Relaxed point defects in Rb3As2Br9 (P-3m1)

Each is one defect in a periodic cell, named by the atoms that it adds and removes. Nearby atoms may have rearranged, and its site needn't be the most stable one. Unless it was free, the lattice is the bulk crystal's, which may come from another functional.

Se in place of one Br atom (As8Br35Rb12Se, charge -1), relaxed in r2SCAN+rVV10:
56
Lattice="-7.509 0 9.2321 -7.509 0 -9.2321 0 -13.006 0" pbc="T T T"
As -7.734 -8.538 -7.244
Rb -7.501 -4.434 -6.263
Br -7.498 -10.849 -6.154
Br -9.4 -1.123 -6.162
Se -9.385 -7.593 -6.067
Br -5.628 -7.579 -6.12
Br -5.587 -1.204 -6.082
Br -9.415 -12.012 -3.073
Br -5.61 -11.921 -3.104
Br -11.205 -8.784 -3.136
Rb -7.519 -8.77 -3.063
Br -3.749 -8.739 -3.116
Br -9.334 -5.397 -3.059
Br -7.473 -2.281 -3.129
Br -5.672 -5.436 -3.035
Rb -3.731 -2.16 -2.991
Rb -11.265 -2.12 -2.982
As -11.314 -10.822 -1.709
As -3.731 -10.826 -1.75
As -7.503 -4.346 -1.74
Br -13.101 -9.693 -0.172
Rb -7.52 -12.953 -0.082
Br -1.853 -9.782 -0.145
Br -1.87 -3.226 -0.053
Br -3.778 -12.985 0.022
Rb -0.012 -12.95 -0.015
Br -9.367 -9.772 0.005
Br -5.609 -9.684 -0.022
Rb -11.308 -6.528 0.021
Rb -3.685 -6.532 0.049
Br -13.139 -3.252 -0.005
Br -5.629 -3.243 0.016
Br -9.377 -3.135 -0.049
Br -11.373 -12.967 0.108
Br -7.591 -6.468 0.075
As -3.734 -2.157 1.749
As -7.508 -8.674 1.758
As -11.267 -2.167 1.76
Rb -11.372 -10.794 2.986
Rb -3.657 -10.816 3.001
Rb -7.497 -4.302 3
Br -7.457 -10.802 3.079
Br -9.346 -7.681 3.128
Br -5.695 -7.595 3.107
Br -11.205 -4.322 3.063
Br -3.72 -4.275 3.086
Br -9.444 -1.093 3.088
Br -5.542 -1.114 3.109
Br -9.455 -11.91 6.105
Br -5.595 -11.901 6.145
Br -9.316 -5.386 6.099
Br -5.644 -5.374 6.116
Br -7.488 -2.19 6.095
Rb -7.488 -8.671 6.215
As -7.492 -4.351 7.475
Br -7.502 -6.466 9.112

Se in place of one Br atom (As8Br35Rb12Se, charge +1), relaxed in r2SCAN+rVV10:
56
Lattice="-7.509 0 9.2321 -7.509 0 -9.2321 0 -13.006 0" pbc="T T T"
As -7.452 -8.426 -7.642
Br -5.581 -7.574 -6.246
Br -9.412 -1.022 -6.231
Rb -7.395 -4.077 -6.11
Br -5.566 -1.06 -6.09
Se -9.162 -8.178 -5.92
Br -8.316 -10.342 -5.503
Br -11.055 -8.903 -3.285
Br -5.6 -11.786 -3.172
Br -3.692 -8.698 -3.104
Br -9.294 -5.406 -3.146
Br -5.654 -5.381 -3.114
Br -7.459 -2.216 -3.095
Rb -11.228 -2.244 -3.002
Rb -3.784 -2.13 -3.033
Br -9.412 -12.241 -2.864
Rb -7.363 -8.554 -2.727
As -11.233 -10.894 -1.769
As -3.733 -10.822 -1.79
As -7.491 -4.317 -1.779
Br -13.071 -9.451 -0.343
Br -1.863 -3.152 -0.156
Rb -3.949 -6.494 -0.092
Br -9.395 -3.17 -0.055
Br -3.857 -0.018 -0.05
Br -9.365 -9.759 -0.014
Br -1.806 -9.821 -0.038
Br -5.588 -9.729 0.004
Rb -11.127 -6.461 -0.004
Br -13.141 -3.29 0.022
Br -5.618 -3.276 -0.011
Rb -7.518 -0.018 0.031
Br -11.468 -12.897 0.136
Br -7.532 -6.463 0.051
Br -0.451 -6.329 0.508
As -7.504 -8.67 1.743
As -3.703 -2.189 1.683
As -11.262 -2.121 1.756
Rb -4.066 -11.022 2.894
Rb -7.503 -4.358 2.927
Rb -11.171 -10.796 2.993
Br -3.573 -4.344 3.004
Br -7.547 -10.81 3.066
Br -9.316 -7.612 3.089
Br -5.653 -7.629 3.088
Br -11.213 -4.239 3.103
Br -5.554 -1.249 3.091
Br -9.404 -1.084 3.066
Br -7.414 -2.353 6.046
Br -5.547 -11.971 6.11
Br -9.44 -11.932 6.105
Rb -7.49 -8.782 6.086
Br -9.274 -5.461 6.125
Br -5.629 -5.546 6.219
As -7.46 -4.345 7.395
Rb -7.536 -0.016 9.101

Se in place of one Br atom (As8Br35Rb12Se, atomic moments summing to 0.7 μB), relaxed in r2SCAN+rVV10:
56
Lattice="-7.509 0 9.2321 -7.509 0 -9.2321 0 -13.006 0" pbc="T T T"
As -7.632 -8.602 -7.339
Br -9.389 -1.135 -6.176
Se -9.402 -7.625 -6.108
Br -5.666 -7.579 -6.131
Rb -7.429 -4.256 -6.147
Br -5.573 -1.071 -6.124
Br -7.613 -10.722 -6.009
Br -10.983 -8.816 -3.352
Br -5.604 -11.904 -3.079
Br -3.722 -8.773 -3.117
Br -9.34 -5.376 -3.071
Br -5.679 -5.427 -3.071
Br -7.459 -2.247 -3.108
Br -9.39 -12.088 -3.039
Rb -11.226 -2.181 -2.977
Rb -3.789 -2.133 -3.028
Rb -7.414 -8.707 -2.929
As -11.236 -10.833 -1.797
As -3.732 -10.858 -1.735
As -7.506 -4.337 -1.748
Br -13.061 -9.559 -0.277
Br -1.866 -3 -0.209
Br -1.823 -9.819 -0.084
Rb -3.882 -6.517 -0.065
Rb -7.526 -12.983 -0.035
Br -11.379 -12.915 0.006
Br -9.354 -9.771 -0.043
Br -5.592 -9.68 0.007
Rb -11.25 -6.488 0.047
Br -7.577 -6.482 0.036
Br -13.146 -3.261 0.026
Br -5.62 -3.269 0.01
Br -9.375 -3.164 -0.02
Br -3.883 -12.971 0.079
Br -0.36 -6.336 0.284
As -3.709 -2.193 1.72
As -7.522 -8.673 1.758
As -11.259 -2.12 1.752
Rb -3.789 -10.927 2.966
Rb -11.326 -10.791 2.957
Rb -7.486 -4.358 2.985
Br -3.595 -4.379 2.979
Br -7.505 -10.802 3.075
Br -9.379 -7.653 3.094
Br -5.735 -7.594 3.123
Br -11.216 -4.219 3.105
Br -9.424 -1.048 3.062
Br -5.521 -1.25 3.159
Br -5.552 -11.889 6.078
Br -9.33 -5.428 6.149
Br -7.387 -2.347 6.052
Br -9.455 -11.981 6.153
Rb -7.541 -8.72 6.193
Br -5.672 -5.595 6.308
As -7.521 -4.364 7.508
Rb -7.49 -12.931 9.2
